Relaxed point defects in Sr6P3N (R-3)

Each is one defect in a periodic cell, named by the atoms that it adds and removes. Nearby atoms may have rearranged, and its site needn't be the most stable one. Unless it was free, the lattice is the bulk crystal's, which may come from another functional.

Sr in place of one P atom (N6P17Sr37, charge +5), relaxed in r2SCAN+rVV10:
60
Lattice="6.2796 -10.8766 0 -6.2796 -10.8766 0 0 0 -13.7143" pbc="T T T"
N 6.198 -10.844 -13.646
Sr 2.246 -14.858 -12.954
Sr 3.877 -10.809 -12.657
Sr -0.638 -12.192 -12.576
Sr -4.779 -9.345 -12.364
Sr -0.988 -16.636 -12.337
Sr 0.627 -2.042 -12.131
P -3.337 -6.74 -11.771
P 1.14 -9.974 -11.673
P 2.197 -4.9 -11.648
N 0.021 -14.524 -11.4
P -3.17 -11.525 -11.163
P 4.131 -13.424 -11.088
Sr -0.775 -5.323 -10.64
Sr -1.483 -8.934 -10.446
Sr 2.073 -7.565 -10.303
Sr 1.507 -12.417 -10.008
Sr -2.22 -14.179 -9.944
Sr 1.605 -15.869 -9.76
N -0.022 -7.256 -9.125
Sr 4.909 -12.815 -8.177
Sr -3.936 -11.312 -8.154
Sr -0.751 -19.777 -8.148
Sr 0.835 -9.349 -7.566
Sr 1.395 -5.534 -7.571
Sr -2 -6.986 -7.478
P 1.228 -17.588 -7.399
P 2.089 -12.208 -7.158
P -3.091 -14.035 -6.998
N -6.248 -10.921 -6.826
P -1.924 -9.803 -6.509
P 3.207 -7.83 -6.543
P -1.032 -4.331 -6.421
Sr -1.164 -16.289 -6.286
Sr -0.663 -12.58 -6.092
Sr 2.269 -14.96 -5.827
Sr -4.769 -9.086 -5.516
Sr 3.988 -10.647 -5.425
Sr 0.844 -2.162 -5.364
N 0.019 -14.68 -4.598
Sr -2.253 -14.388 -3.624
Sr -1.441 -9.298 -3.608
Sr 2.344 -7.666 -3.58
Sr -0.765 -5.277 -3.598
Sr 1.27 -12.948 -3.07
Sr 0.691 -16.598 -3.004
P -4.298 -8.537 -2.632
P 3.118 -10.497 -2.481
N 0.009 -7.473 -2.254
P 1.217 -3.2 -2.305
P 3.125 -15.123 -2.091
P -1.257 -11.924 -1.806
Sr -0.798 -19.816 -1.591
Sr 4.938 -12.778 -1.566
P -1.982 -16.919 -1.548
Sr -4.219 -11.246 -1.529
Sr -2.384 -6.998 -0.96
Sr 0.708 -9.586 -0.946
Sr 1.309 -5.897 -0.694
Sr -2.772 -14.255 -0.325

Sr in place of one P atom (N6P17Sr37, charge -1), relaxed in r2SCAN+rVV10:
60
Lattice="6.2796 -10.8766 0 -6.2796 -10.8766 0 0 0 -13.7143" pbc="T T T"
N 6.196 -10.905 -13.518
Sr 2.011 -15.047 -12.945
Sr -0.41 -12.127 -12.688
Sr -1.309 -16.919 -12.48
N -0.398 -14.605 -12.13
Sr 4.177 -10.646 -11.955
Sr 0.65 -2.039 -11.981
Sr -5.009 -9.387 -11.91
P -3.226 -6.892 -11.734
P 2.009 -4.882 -11.749
P 1.244 -10.038 -11.491
P -2.984 -11.587 -11.378
P 4.017 -13.579 -11.18
Sr -0.856 -5.365 -10.632
Sr -1.373 -8.989 -10.449
Sr 2.179 -7.496 -10.322
Sr -2.13 -14.269 -10.116
Sr 1.533 -12.634 -9.832
Sr 1.165 -16.576 -9.723
N 0.012 -7.242 -9.076
Sr -3.999 -11.302 -8.29
Sr 4.994 -12.684 -8.242
Sr -0.733 -19.76 -8.144
Sr 0.936 -9.301 -7.628
Sr 1.369 -5.491 -7.588
Sr -1.981 -7.01 -7.443
P 2.252 -11.984 -7.07
P 1.329 -17.695 -7.019
P -3.263 -13.942 -7
N -6.227 -10.919 -6.655
Sr -1.188 -16.164 -6.553
P -1.83 -9.847 -6.564
P 3.186 -7.714 -6.499
Sr -0.633 -12.655 -6.442
P -1.078 -4.323 -6.439
Sr 2.209 -14.867 -6.136
Sr 4.111 -10.481 -5.375
Sr -4.659 -9.282 -5.442
Sr 0.741 -2.141 -5.313
N 0 -14.587 -4.778
Sr -2.264 -14.263 -3.699
Sr -1.367 -9.306 -3.597
Sr 2.337 -7.593 -3.609
Sr -0.851 -5.178 -3.587
Sr 0.69 -16.643 -3.315
Sr 1.296 -12.905 -3.24
P -4.294 -8.584 -2.592
P 3.114 -10.431 -2.531
P 1.162 -3.038 -2.323
N -0.015 -7.414 -2.217
P 3.039 -15.133 -2.066
P -1.153 -11.817 -1.855
P -2.031 -16.876 -1.783
Sr -0.803 -19.851 -1.408
Sr 4.837 -12.683 -1.24
Sr -4.156 -11.213 -1.204
Sr -2.41 -7.044 -0.924
Sr 0.882 -9.448 -0.828
Sr 1.297 -5.646 -0.817
Sr -2.368 -14.233 -0.156

Sr in place of one P atom (N6P17Sr37, charge +2, atomic moments summing to 0.2 μB), loosely relaxed in r2SCAN+rVV10:
60
Lattice="6.2796 -10.8766 0 -6.2796 -10.8766 0 0 0 -13.7143" pbc="T T T"
N 6.186 -10.862 -13.553
Sr 2.239 -14.989 -12.904
Sr -0.499 -12.273 -12.665
Sr -1.201 -16.704 -12.457
Sr 4.132 -10.636 -12.069
Sr -4.973 -9.335 -12.016
Sr 0.632 -2.032 -12.04
P -3.187 -6.872 -11.795
P 2.063 -4.859 -11.765
P 1.206 -10.085 -11.629
N -0.01 -14.607 -11.482
P -3.051 -11.599 -11.32
P 4.123 -13.515 -11.112
Sr -0.801 -5.359 -10.634
Sr -1.373 -9.007 -10.508
Sr 2.158 -7.539 -10.417
Sr -2.238 -14.261 -10.031
Sr 1.485 -12.654 -10.011
Sr 1.223 -16.394 -9.891
N 0.036 -7.273 -9.13
Sr -3.979 -11.293 -8.255
Sr -0.747 -19.678 -8.199
Sr 4.918 -12.746 -8.224
Sr 0.881 -9.343 -7.668
Sr 1.407 -5.552 -7.616
Sr -1.993 -6.973 -7.526
P 1.284 -17.55 -7.202
P 2.098 -12.173 -7.174
P -3.113 -13.991 -7.077
N -6.232 -10.919 -6.746
P -1.916 -9.797 -6.573
P 3.18 -7.807 -6.521
P -1.011 -4.313 -6.445
Sr -1.213 -16.268 -6.342
Sr -0.678 -12.552 -6.168
Sr 2.271 -14.93 -5.917
Sr 4.027 -10.595 -5.462
Sr -4.767 -9.132 -5.515
Sr 0.833 -2.121 -5.368
N -0.006 -14.621 -4.673
Sr -2.266 -14.311 -3.639
Sr -1.45 -9.281 -3.632
Sr 2.318 -7.644 -3.618
Sr -0.811 -5.174 -3.601
Sr 0.665 -16.59 -3.117
Sr 1.289 -12.927 -3.129
P -4.365 -8.536 -2.654
P 3.113 -10.445 -2.583
N -0.04 -7.443 -2.276
P 1.164 -3.056 -2.309
P 3.084 -15.117 -2.063
P -1.231 -11.868 -1.858
P -2.074 -16.839 -1.692
Sr -0.857 -19.803 -1.436
Sr 4.858 -12.653 -1.34
Sr -4.218 -11.137 -1.314
Sr -2.421 -7.061 -0.99
Sr 0.811 -9.548 -0.913
Sr 1.22 -5.767 -0.795
Sr -2.819 -14.162 -0.324

Sr in place of one P atom (N6P17Sr37, charge +4, atomic moments summing to 0.2 μB), loosely relaxed in r2SCAN+rVV10:
60
Lattice="6.2796 -10.8766 0 -6.2796 -10.8766 0 0 0 -13.7143" pbc="T T T"
N 6.208 -10.863 -13.645
Sr 2.243 -14.872 -12.944
Sr -0.648 -12.213 -12.584
Sr 4.007 -10.683 -12.417
Sr -1.035 -16.705 -12.34
Sr -4.933 -9.316 -12.207
Sr 0.63 -2.054 -12.155
P -3.283 -6.762 -11.791
P 1.128 -10.019 -11.681
P 2.174 -4.889 -11.675
N 0.004 -14.55 -11.394
P -3.182 -11.518 -11.17
P 4.139 -13.432 -11.086
Sr -0.769 -5.337 -10.631
Sr -1.455 -8.93 -10.471
Sr 2.107 -7.584 -10.361
Sr -2.23 -14.182 -9.961
Sr 1.488 -12.478 -10.02
Sr 1.558 -15.975 -9.787
N 0.004 -7.266 -9.12
Sr -0.73 -19.712 -8.205
Sr 4.914 -12.797 -8.185
Sr -3.935 -11.311 -8.164
Sr 0.847 -9.343 -7.6
Sr 1.406 -5.545 -7.591
Sr -1.984 -6.995 -7.473
P 1.257 -17.555 -7.331
P 2.09 -12.206 -7.173
P -3.088 -14.032 -7.006
N -6.237 -10.912 -6.847
P 3.212 -7.816 -6.551
P -1.913 -9.81 -6.508
P -1.018 -4.329 -6.426
Sr -1.167 -16.283 -6.275
Sr -0.655 -12.577 -6.101
Sr 2.279 -14.948 -5.832
Sr 4.004 -10.622 -5.467
Sr -4.77 -9.09 -5.526
Sr 0.837 -2.152 -5.365
N 0.016 -14.666 -4.602
Sr -2.255 -14.368 -3.627
Sr -1.451 -9.309 -3.601
Sr 2.344 -7.663 -3.599
Sr -0.771 -5.252 -3.587
Sr 1.278 -12.947 -3.081
Sr 0.683 -16.604 -3.027
P -4.316 -8.54 -2.65
P 3.121 -10.481 -2.546
N 0.001 -7.479 -2.264
P 1.204 -3.169 -2.293
P 3.116 -15.129 -2.083
P -1.246 -11.93 -1.812
Sr -0.812 -19.822 -1.566
P -2.004 -16.918 -1.579
Sr 4.906 -12.733 -1.499
Sr -4.208 -11.211 -1.449
Sr -2.392 -7.028 -0.964
Sr 0.745 -9.604 -0.946
Sr 1.278 -5.885 -0.715
Sr -2.764 -14.272 -0.345

One interstitial Sr atom (N16P48Sr97, charge +2), relaxed in r2SCAN+rVV10:
161
Lattice="12.5592 7.2511 9.1429 -12.5592 7.2511 9.1429 0 -14.5021 9.1429" pbc="T T T"
Sr 1.089 -2.732 4.067
Sr -0.828 2.161 5.477
Sr -1.674 -1.698 5.631
Sr 2.388 -0.063 5.589
Sr -5.509 1.586 6.034
Sr 4.178 3.956 6.037
Sr 1.361 -5.729 6.12
P 3.105 -3.087 6.383
P 1.146 4.255 6.527
P -4.369 -1.198 6.638
N 0.024 -0.011 6.824
P -1.055 -4.253 7.035
P -3.156 3.09 7.134
P 4.354 1.23 7.265
Sr -4.147 -3.997 7.723
Sr 5.476 -1.641 7.666
Sr -1.322 5.539 7.679
Sr 0.87 -2.149 8.182
Sr -2.297 0.375 8.246
Sr 1.453 1.853 8.299
N 0.037 7.229 9.127
Sr -1.423 -9.117 10.046
Sr -0.822 -5.13 10.002
Sr -7.655 1.783 10.037
Sr -3.913 3.289 10.04
Sr -11.696 5.099 9.962
Sr -7.145 5.765 10.042
Sr 2.327 -7.664 10.067
Sr 4.909 1.782 10.122
Sr 8.676 3.31 10.117
Sr 5.479 5.735 10.062
Sr 7.627 -1.973 10.542
Sr 1.377 -12.922 10.568
Sr -5.48 -5.699 10.584
Sr 4.162 -3.345 10.646
Sr -4.883 -1.958 10.554
Sr 0.841 5.214 10.59
Sr 10.522 7.507 10.599
Sr -2.11 7.572 10.559
P 1.134 -2.991 11.046
P 3.192 -10.471 11.087
P -4.253 -8.506 11.117
P -3.03 0.493 11.103
P 9.434 0.461 11.079
P 7.487 7.838 11.111
P -5.188 7.885 11.076
P 2.056 2.412 11.156
P -10.51 2.468 11.223
N 0.024 -7.294 11.386
N -6.176 3.601 11.385
N 6.379 3.608 11.472
P -1.054 -11.617 11.709
P 4.293 -6.125 11.74
P -3.14 -4.18 11.682
P -7.351 -0.68 11.712
P -1.934 4.812 11.714
P 3.163 6.709 11.736
P 5.203 -0.727 11.759
P 10.852 4.782 11.848
P -9.587 6.523 11.825
Sr 5.508 -8.923 12.214
Sr -1.314 -1.736 12.238
Sr 11.746 1.83 12.191
Sr 4.983 9.145 12.212
Sr -4.083 -11.267 12.276
Sr -10.373 -0.371 12.29
Sr 2.17 -0.379 12.251
Sr -0.736 2.007 12.291
Sr -7.621 9.124 12.274
Sr -4.732 5.439 12.742
Sr 0.892 -9.458 12.765
Sr -2.266 -6.945 12.76
Sr 1.451 -5.465 12.762
Sr -5.314 1.406 12.754
Sr 7.156 1.411 12.807
Sr -8.232 3.85 12.809
Sr 4.034 3.953 12.816
Sr 7.749 5.397 12.83
N 0.032 -0.046 13.699
N -6.267 10.82 13.697
N 6.297 10.833 13.704
Sr -7.67 -5.457 14.584
Sr 4.874 -5.49 14.628
Sr -3.945 -3.993 14.598
Sr 8.549 -3.945 14.576
Sr -7.11 -1.5 14.614
Sr -1.41 5.403 14.617
Sr 2.316 6.886 14.613
Sr 5.424 -1.497 14.652
Sr -0.84 9.377 14.665
Sr -4.904 -9.202 15.139
Sr 7.643 -9.198 15.119
Sr -2.122 0.288 15.141
Sr 10.405 0.321 15.144
Sr 1.398 1.651 15.142
Sr 4.139 11.169 15.129
Sr -11.77 -2.07 15.152
Sr 0.809 -2.054 15.17
Sr -5.461 8.844 15.195
P 9.434 -6.698 15.579
P 2.03 -4.855 15.648
P -10.536 -4.792 15.586
P -3.074 -6.764 15.663
P -5.183 0.672 15.656
P 7.399 0.658 15.699
P 3.185 4.118 15.679
P -4.291 6.016 15.657
P 1.119 11.515 15.774
N -6.25 -3.655 15.958
N 6.295 -3.648 15.996
N 0.012 7.224 16.009
P 5.218 -7.951 16.331
P -7.387 -7.947 16.302
P -1.984 -2.467 16.299
P 10.56 -2.431 16.277
P -9.42 -0.585 16.325
P 3.119 -0.552 16.322
P -1.092 2.909 16.261
P 4.265 8.433 16.331
P -3.152 10.365 16.356
Sr -10.399 -7.514 16.6
Sr -1.412 12.878 16.616
Sr 2.182 -7.603 16.822
Sr -0.745 -5.257 16.799
Sr 11.769 -5.21 16.777
Sr -7.655 1.93 16.791
Sr 4.919 1.904 16.844
Sr -4.121 3.257 16.82
Sr 5.442 5.63 16.896
Sr -5.39 -5.802 17.329
Sr -8.539 -3.358 17.337
Sr -4.82 -1.832 17.322
Sr 0.86 5.037 17.334
Sr -2.308 7.538 17.34
Sr 7.185 -5.796 17.355
Sr 3.996 -3.333 17.356
Sr 7.727 -1.837 17.363
Sr 1.46 8.951 17.382
N -6.324 3.593 18.235
N 6.286 3.589 18.296
Sr -1.421 -1.874 19.195
Sr 2.312 -0.392 19.2
Sr -0.84 2.115 19.153
Sr 1.385 -5.591 19.744
Sr -5.507 1.535 19.679
Sr 4.154 3.923 19.747
P -4.276 -1.254 20.219
P 1.11 4.308 20.229
P 3.192 -3.152 20.271
N 0.013 -0.041 20.549
P -3.189 3.073 20.797
P -1.081 -4.34 20.918
P 4.292 1.155 20.861
Sr -4.122 -4.005 21.376
Sr 5.518 -1.643 21.387
Sr -1.37 5.47 21.403
Sr 0.868 -2.19 21.938
Sr -2.307 0.33 21.858
Sr 1.448 1.808 21.871
N 0.015 7.204 22.85
N 0.021 -0.016 27.275
